Relaxed structures: Pm-3m CoGa(110) on Fm-3m TaN(100)

5 cells of CoGa(110) on 6 of TaN(100), with [1-1-2] along [01-3]; the film is strained by +3.8% and −2.1% in the plane and +0.1% along its normal. The learned potential PET-MAD placed the film on the substrate, for up to three pairs of terminations. DFT then relaxed up to 6 Å on each side of the interface, with the rest of the substrate held and the rest of the film rigid, and the same atoms of each slab alone.

The interface (30 Co, 30 Ga, 36 N and 36 Ta atoms), relaxed in r2SCAN+rVV10:
132
Lattice="3.1032 6.2063 0 -6.2063 6.2063 0 0 0 38.4" pbc="T T F"
N -0.277 3.003 7.188
N -3.381 6.106 7.188
N -0.277 6.106 7.188
N 2.826 6.106 7.188
N -3.381 9.209 7.188
N -0.277 9.209 7.188
Ta -1.831 4.551 7.549
Ta 1.272 4.551 7.549
Ta -4.934 7.654 7.549
Ta -1.831 7.654 7.549
Ta 1.273 7.654 7.549
Ta -1.831 10.757 7.549
Ta -0.238 3.025 9.475
Ta -3.341 6.128 9.475
Ta -0.238 6.128 9.475
Ta 2.865 6.128 9.475
Ta -3.341 9.231 9.475
Ta -0.238 9.231 9.475
N -1.789 4.58 9.726
N 1.314 4.579 9.726
N -4.892 7.683 9.726
N -1.789 7.683 9.726
N 1.314 7.683 9.726
N -1.789 10.786 9.726
N -0.301 3.011 11.729
N -3.404 6.114 11.729
N -0.301 6.114 11.729
N 2.802 6.114 11.729
N -3.404 9.217 11.729
N -0.301 9.217 11.729
Ta -1.844 4.565 11.941
Ta 1.259 4.565 11.941
Ta -4.947 7.668 11.941
Ta -1.844 7.668 11.941
Ta 1.259 7.668 11.941
Ta -1.844 10.771 11.941
Ta -3.251 6.061 13.914
Ta -0.448 6.192 13.946
Ta -0.351 9.346 13.932
Ta -0.15 2.96 14.011
N 1.16 4.747 14.002
N 1.194 7.741 14.027
Ta -3.511 9.314 14.017
N -1.706 4.413 14.114
N -4.814 7.521 14.057
N -1.924 7.839 14.133
N -1.92 10.869 14.12
Ta 2.78 6.182 14.289
N -3.466 6.27 16.136
Ta 1.326 4.619 16.16
N -0.28 6.118 16.247
Ta 1.339 7.643 16.187
Ta -5.065 7.731 16.194
N -0.274 9.181 16.158
N -0.323 3.121 16.319
Ta -1.942 4.66 16.273
Ta -1.847 7.571 16.293
N -3.365 9.236 16.251
Ta -1.66 10.812 16.305
N 2.895 6.063 16.494
N 1.269 4.598 18.315
Ta -3.377 6.031 18.337
N -1.764 7.705 18.338
N 1.228 7.707 18.299
N -1.816 4.54 18.358
N -4.869 7.74 18.356
N -1.809 10.657 18.385
Ta -0.238 3.125 18.68
Ta 2.697 6.187 18.709
Ta -3.295 9.208 18.898
Ta -0.237 6.119 18.965
Ta -0.246 9.219 19.065
Co -5.171 7.535 20.25
Co 1.776 6.185 21.096
Ga -2.936 6.349 21.125
Co -2.614 8.914 21.127
Ga -2.244 11.333 21.126
Ga -1.078 2.538 21.166
Ga 1.36 3.753 21.168
Co -0.699 5.062 21.153
Ga -0.431 7.552 21.224
Co -3.244 3.859 21.261
Ga -0.071 0.722 23.07
Ga -3.895 8.134 23.072
Ga -1.961 4.445 23.213
Ga 0.513 5.679 23.169
Co -1.691 6.921 23.196
Co 0.831 8.152 23.222
Ga -1.367 9.4 23.217
Co -3.534 10.639 23.202
Co 0.17 3.211 23.256
Co -4.133 5.651 23.26
Ga -1.044 2.565 25.21
Co -3.208 3.787 25.227
Ga 1.438 3.815 25.194
Co -0.741 5.078 25.218
Ga -2.914 6.295 25.203
Co 1.749 6.297 25.187
Co -5.084 7.536 25.164
Ga -0.431 7.533 25.194
Co -2.613 8.768 25.191
Ga -2.295 11.257 25.196
Ga -0.118 0.708 27.209
Co 0.192 3.19 27.19
Ga -1.98 4.431 27.209
Co -4.152 5.672 27.19
Ga 0.503 5.673 27.209
Co -1.67 6.914 27.19
Ga -3.841 8.155 27.209
Co 0.813 8.155 27.19
Ga -1.359 9.396 27.209
Co -3.532 10.637 27.19
Ga -1.048 2.568 29.201
Co -3.221 3.809 29.17
Ga 1.434 3.81 29.201
Co -0.739 5.05 29.17
Ga -2.91 6.292 29.201
Co 1.744 6.292 29.17
Co -5.083 7.533 29.17
Ga -0.428 7.533 29.201
Co -2.6 8.774 29.17
Ga -2.29 11.257 29.201
Co 0.193 3.186 31.096
Co -4.151 5.669 31.096
Co -1.669 6.91 31.096
Co 0.814 8.151 31.096
Co -3.53 10.634 31.096
Ga -0.116 0.704 31.351
Ga -1.978 4.428 31.351
Ga 0.504 5.669 31.351
Ga -3.84 8.152 31.351
Ga -1.358 9.393 31.351

The strained slab of Pm-3m CoGa(110) alone (30 Co and 30 Ga atoms), relaxed in r2SCAN+rVV10:
60
Lattice="3.1032 6.2063 0 -6.2063 6.2063 0 0 0 24" pbc="T T F"
Ga -0.891 2.727 6.852
Ga 1.591 3.968 6.852
Ga -2.753 6.45 6.852
Ga -0.27 7.692 6.851
Ga -2.132 11.416 6.852
Co -3.064 3.966 7.107
Co -0.582 5.209 7.107
Co 1.901 6.449 7.107
Co -4.926 7.691 7.107
Co -2.444 8.932 7.107
Ga 0.038 0.866 9.003
Co 0.348 3.348 9.034
Ga -1.824 4.59 9.003
Co -3.996 5.831 9.034
Ga 0.658 5.831 9.003
Co -1.514 7.072 9.034
Ga -3.686 8.313 9.003
Co 0.969 8.313 9.034
Ga -1.204 9.555 9.003
Co -3.376 10.796 9.034
Ga -0.894 2.729 10.994
Co -3.067 3.97 11.014
Ga 1.589 3.97 10.994
Co -0.584 5.211 11.014
Ga -2.756 6.453 10.994
Co 1.898 6.453 11.014
Co -4.928 7.694 11.014
Ga -0.273 7.694 10.994
Co -2.446 8.935 11.014
Ga -2.135 11.418 10.994
Ga 0.037 0.866 13.006
Co 0.347 3.348 12.988
Ga -1.825 4.59 13.006
Co -3.997 5.831 12.988
Ga 0.658 5.831 13.006
Co -1.515 7.072 12.988
Ga -3.687 8.313 13.006
Co 0.968 8.313 12.988
Ga -1.204 9.555 13.006
Co -3.377 10.796 12.988
Ga -0.893 2.727 14.999
Co -3.066 3.967 14.967
Ga 1.589 3.968 14.999
Co -0.584 5.209 14.967
Co 1.899 6.45 14.967
Ga -2.755 6.45 14.999
Co -4.928 7.691 14.967
Ga -0.273 7.692 14.999
Co -2.446 8.932 14.967
Ga -2.135 11.415 14.999
Co 0.348 3.345 16.894
Co -3.996 5.827 16.894
Co -1.514 7.069 16.894
Co 0.969 8.31 16.894
Co -3.376 10.792 16.894
Ga 0.038 0.863 17.148
Ga -1.824 4.587 17.148
Ga 0.659 5.828 17.148
Ga -3.685 8.31 17.148
Ga -1.203 9.552 17.148
